Relaxed structures: Pa-3 RuTe2(110) on P-43m Cu3NbS4(110)

2 cells of RuTe2(110) on 3 of Cu3NbS4(110), with [1-10] along [1-11]; the film is strained by +4.0% and +4.0% in the plane and −1.9% along its normal. The learned potential PET-MAD placed the film on the substrate, for up to three pairs of terminations. DFT then relaxed up to 6 Å on each side of the interface, with the rest of the substrate held and the rest of the film rigid, and the same atoms of each slab alone.

The interface (45 Cu, 15 Nb, 40 Ru, 60 S and 80 Te atoms), relaxed in r2SCAN+rVV10:
240
Lattice="5.4478 7.7043 0 -10.8955 7.7043 0 0 0 56" pbc="T T F"
S -1.273 4.192 7.211
S -6.721 11.896 7.211
S -1.273 11.896 7.211
Cu -7.93 5.982 7.65
Cu -2.482 5.982 7.65
Cu 2.966 5.982 7.65
Nb -2.711 3.847 9.033
Nb -8.159 11.551 9.033
Nb -2.711 11.551 9.033
S 1.358 2.036 9.101
Cu -5.435 3.937 9.135
Cu 0.012 3.936 9.135
S -4.089 9.74 9.101
S 1.358 9.74 9.101
Cu -5.435 11.641 9.135
S -4.048 5.806 9.207
S 1.399 5.806 9.207
S -4.048 13.51 9.207
S -1.413 3.815 10.953
Cu -8.23 9.633 11.003
Cu -2.782 9.633 11.003
Cu 2.665 9.633 11.003
S -6.861 11.519 10.953
S -1.413 11.519 10.953
Cu -2.681 5.737 11.059
Cu 2.767 5.737 11.059
S -6.837 7.705 11.07
S -1.389 7.705 11.07
S 4.059 7.705 11.07
Cu -2.681 13.441 11.059
Cu 0 0 12.953
S -4.059 5.817 12.953
S 1.389 5.817 12.953
Nb -8.172 7.704 12.953
Cu -5.448 7.704 12.953
Nb -2.724 7.704 12.953
Cu 0 7.704 12.953
Nb 2.724 7.704 12.953
S -9.506 9.592 12.953
S -4.059 9.592 12.953
S 1.389 9.592 12.953
S -4.059 13.521 12.953
S -6.837 7.704 14.84
S -1.389 7.704 14.84
S 4.059 7.704 14.84
Cu -2.724 1.926 14.879
S -1.389 3.852 14.917
Cu -8.172 5.778 14.879
Cu -2.724 5.778 14.879
Cu 2.724 5.778 14.879
Cu -8.172 9.63 14.879
Cu -2.724 9.63 14.879
S -6.837 11.556 14.917
S -1.389 11.556 14.917
S 1.389 1.965 16.805
Cu -5.448 3.852 16.805
Nb -2.724 3.852 16.805
Cu 0 3.852 16.805
Nb 2.724 3.852 16.805
S -4.059 5.74 16.805
S 1.389 5.74 16.805
S -4.059 9.669 16.805
S 1.389 9.669 16.805
Cu -5.448 11.556 16.805
Nb -2.724 11.556 16.805
S -4.059 13.444 16.805
Cu -2.724 1.926 18.731
S -1.389 3.852 18.692
Cu -8.172 5.778 18.731
Cu -2.724 5.778 18.731
Cu 2.724 5.778 18.731
Cu -8.172 9.63 18.731
Cu -2.724 9.63 18.731
S -6.837 11.556 18.692
S -1.389 11.556 18.692
S -6.837 7.704 18.77
S -1.389 7.704 18.77
S 4.059 7.704 18.77
Cu 0 0 20.657
S -4.059 5.817 20.657
S 1.389 5.817 20.657
Nb -8.172 7.704 20.657
Cu -5.448 7.704 20.657
Nb -2.724 7.704 20.657
Cu 0 7.704 20.657
Nb 2.724 7.704 20.657
S -9.506 9.592 20.657
S -4.059 9.592 20.657
S 1.389 9.592 20.657
S -4.059 13.521 20.657
Cu -8.049 9.642 22.429
S -6.793 7.658 22.51
S -1.352 7.714 22.523
S -1.413 11.531 22.512
Cu -2.711 13.428 22.485
Cu -2.646 5.759 22.561
S 4.018 7.708 22.573
Cu -2.704 9.611 22.639
S -6.76 11.508 22.604
Cu 2.771 5.706 22.661
Cu -2.79 1.989 22.768
S -1.414 3.868 22.819
Cu -5.241 3.986 24.092
S -9.412 9.385 24.238
S -4.083 5.952 24.277
S -4.187 13.421 24.251
Cu 0.145 3.547 24.391
Nb -8.042 11.23 24.526
Cu -5.355 11.388 24.469
Nb -2.661 11.664 24.491
S -3.847 9.674 24.632
S 1.538 5.438 24.674
S 1.491 9.919 24.747
Nb -2.61 4.167 24.847
Cu -8.836 7.485 25.448
S -6.591 4.906 25.881
S -1.584 6.154 26.228
Cu -3.721 6.882 26.4
S -6.662 11.092 26.363
Te -6.382 7.621 26.545
Cu 2.673 5.161 26.662
Te -0.73 3.127 26.802
Ru -2.518 13.332 27.696
Te -4.13 3.996 27.823
Te 3.944 7.125 27.802
Te -9.539 7.85 27.841
Ru -0.072 5.492 27.865
Ru 2.725 9.462 27.916
Ru -5.486 9.615 27.9
Te -1.461 10.746 27.921
Te -3.543 7.962 28.769
Te 0.61 7.965 28.816
Te 2.001 4.221 28.948
Te -4.708 11.941 28.862
Ru -9.506 9.427 29.95
Te -1.357 2.191 30.034
Te -1.411 5.105 29.999
Ru -4.12 5.57 29.956
Te -6.737 6.087 29.968
Te -6.826 9.04 29.983
Ru -1.378 9.4 30.048
Ru -6.787 13.335 30.023
Te 2.034 7.027 31.125
Te 0.667 10.837 31.092
Te -3.379 10.882 31.14
Te -4.749 14.74 31.093
Te 1.353 3.199 32.212
Ru -0.02 5.572 32.23
Te -4.106 7.05 32.211
Te -1.358 7.918 32.231
Ru 2.709 9.421 32.211
Ru -5.454 9.464 32.207
Te -6.793 11.84 32.203
Ru -2.713 13.3 32.191
Te -2.063 4.144 33.306
Te -7.51 7.996 33.306
Te 4.753 7.998 33.343
Te -0.695 11.85 33.343
Ru -4.091 5.583 34.436
Te 1.37 6.059 34.444
Te 1.331 8.958 34.431
Ru -9.539 9.435 34.436
Ru -1.368 9.435 34.437
Te -4.078 9.911 34.444
Te -4.117 12.81 34.431
Ru -6.816 13.287 34.437
Te -2.043 7.02 35.527
Te -7.491 10.872 35.527
Te -0.687 3.171 35.569
Te -6.135 7.023 35.569
Te -4.09 4.124 36.657
Ru -0.014 5.583 36.664
Te 4.07 7.046 36.666
Te -9.538 7.976 36.657
Ru -5.461 9.435 36.664
Ru 2.709 9.436 36.664
Te -1.378 10.898 36.666
Ru -2.739 13.288 36.664
Te 2.029 4.146 37.793
Te -3.419 7.998 37.793
Te 0.661 7.996 37.755
Te -4.786 11.848 37.755
Te -1.354 2.207 38.894
Te -1.393 5.105 38.881
Ru -4.092 5.583 38.887
Te -6.802 6.059 38.894
Te -6.841 8.958 38.881
Ru -9.54 9.435 38.887
Ru -1.367 9.435 38.885
Ru -6.815 13.287 38.885
Te 2.037 7.023 40.019
Te -3.411 10.875 40.019
Te 0.681 10.872 39.976
Te -4.767 14.725 39.976
Te 1.346 3.194 41.115
Ru -0.015 5.584 41.113
Te -4.102 7.046 41.115
Te -1.366 7.976 41.106
Ru -5.463 9.436 41.113
Ru 2.71 9.435 41.113
Te -6.814 11.828 41.106
Ru -2.737 13.287 41.113
Te -2.063 4.144 42.204
Te -7.51 7.996 42.204
Te 4.753 7.998 42.242
Te -0.695 11.85 42.242
Ru -4.091 5.583 43.335
Te 1.37 6.059 43.343
Te 1.331 8.958 43.33
Ru -9.539 9.435 43.335
Ru -1.368 9.435 43.336
Te -4.078 9.911 43.343
Te -4.117 12.81 43.33
Ru -6.816 13.287 43.336
Te -0.667 3.177 44.487
Te -6.114 7.029 44.487
Te -2.044 7.039 44.457
Te -7.491 10.891 44.457
Te -4.066 4.081 45.49
Te 4.057 7.065 45.503
Te -9.514 7.933 45.49
Te -1.391 10.917 45.503
Ru -0.025 5.619 45.579
Ru 2.705 9.411 45.569
Ru -5.473 9.472 45.579
Ru -2.743 13.263 45.569
Te 0.706 7.98 46.73
Te -4.742 11.832 46.73
Te 2.009 4.211 46.797
Te -3.438 8.063 46.797
Ru -1.214 9.472 47.547
Ru -6.662 13.324 47.547
Ru -4.138 5.484 47.589
Ru -9.586 9.336 47.589
Te -1.359 2.279 47.813
Te -1.538 5.138 47.764
Te -6.807 6.131 47.813
Te -6.985 8.99 47.764
Te 0.215 11.158 48.804
Te -5.233 15.01 48.804

The strained slab of Pa-3 RuTe2(110) alone (40 Ru and 80 Te atoms), relaxed in r2SCAN+rVV10:
120
Lattice="5.4478 7.7043 0 -10.8955 7.7043 0 0 0 35.84" pbc="T T F"
Te -1.033 3.518 6.941
Te -6.48 7.37 6.941
Te -4.059 4.113 7.898
Te 4.043 7.154 7.934
Te -9.507 7.965 7.898
Te -1.404 11.007 7.934
Ru 0.088 5.431 8.146
Ru -5.36 9.284 8.146
Ru 2.902 9.503 8.122
Ru -2.546 13.355 8.122
Te 2.146 4.069 8.916
Te -3.301 7.921 8.915
Te 0.688 8.019 8.948
Te -4.76 11.871 8.948
Ru -3.976 5.577 10.127
Ru -9.424 9.429 10.127
Ru -1.334 9.442 10.098
Ru -6.782 13.294 10.098
Te -1.214 2.203 10.213
Te -1.304 5.101 10.2
Te -6.662 6.055 10.213
Te -6.752 8.953 10.2
Te 2.095 7.015 11.244
Te -3.353 10.867 11.244
Te 0.758 10.861 11.204
Te -4.69 14.713 11.204
Te -1.287 7.977 12.33
Te -6.735 11.829 12.33
Te 1.433 3.199 12.361
Ru 0.068 5.589 12.375
Te -4.015 7.051 12.361
Ru -5.379 9.441 12.375
Ru 2.791 9.412 12.352
Ru -2.656 13.264 12.352
Te -1.988 4.131 13.447
Te -7.436 7.984 13.447
Te 4.827 7.986 13.485
Te -0.621 11.838 13.485
Ru -4.017 5.571 14.578
Te 1.444 6.047 14.586
Te 1.405 8.945 14.573
Ru -9.464 9.423 14.578
Ru -1.294 9.423 14.579
Te -4.003 9.899 14.586
Te -4.043 12.798 14.573
Ru -6.742 13.275 14.579
Te -0.613 3.159 15.711
Te -6.061 7.011 15.711
Te -1.969 7.008 15.669
Te -7.417 10.86 15.669
Te -4.016 4.112 16.798
Ru 0.061 5.571 16.806
Te 4.144 7.034 16.808
Te -9.463 7.964 16.798
Ru -5.387 9.423 16.806
Ru 2.783 9.424 16.806
Te -1.304 10.886 16.808
Ru -2.664 13.276 16.806
Te 2.103 4.134 17.935
Te -3.345 7.986 17.935
Te 0.736 7.984 17.897
Te -4.712 11.836 17.897
Te -1.28 2.195 19.035
Te -1.319 5.093 19.023
Ru -4.018 5.571 19.029
Te -6.727 6.047 19.035
Te -6.766 8.945 19.023
Ru -9.466 9.423 19.029
Ru -1.293 9.423 19.027
Ru -6.741 13.275 19.027
Te 0.755 10.86 20.118
Te -4.693 14.712 20.118
Te 2.111 7.011 20.16
Te -3.337 10.863 20.16
Te -1.292 7.964 21.248
Te -6.74 11.816 21.248
Te 1.42 3.182 21.257
Ru 0.059 5.571 21.255
Te -4.028 7.034 21.257
Ru -5.388 9.424 21.255
Ru 2.784 9.423 21.255
Ru -2.663 13.275 21.255
Te -1.988 4.131 22.346
Te -7.436 7.984 22.346
Te 4.827 7.986 22.384
Te -0.621 11.838 22.384
Ru -4.017 5.571 23.477
Te 1.444 6.047 23.485
Te 1.405 8.945 23.472
Ru -9.464 9.423 23.477
Ru -1.294 9.423 23.478
Te -4.003 9.899 23.485
Te -4.043 12.798 23.472
Ru -6.742 13.275 23.478
Te -0.592 3.165 24.629
Te -6.04 7.017 24.629
Te -1.969 7.027 24.599
Te -7.417 10.879 24.599
Te -3.992 4.069 25.632
Te 4.131 7.053 25.645
Te -9.439 7.921 25.632
Te -1.317 10.905 25.645
Ru 0.049 5.607 25.721
Ru 2.779 9.399 25.711
Ru -5.399 9.459 25.721
Ru -2.669 13.251 25.711
Te 2.084 4.199 26.939
Te 0.78 7.968 26.872
Te -3.364 8.051 26.939
Te -4.668 11.82 26.872
Ru -4.064 5.471 27.731
Ru -9.512 9.324 27.731
Ru -1.14 9.46 27.689
Ru -6.588 13.312 27.689
Te -1.463 5.126 27.906
Te -6.911 8.978 27.906
Te -1.285 2.267 27.956
Te -6.733 6.119 27.956
Te 0.289 11.146 28.946
Te -5.159 14.998 28.946
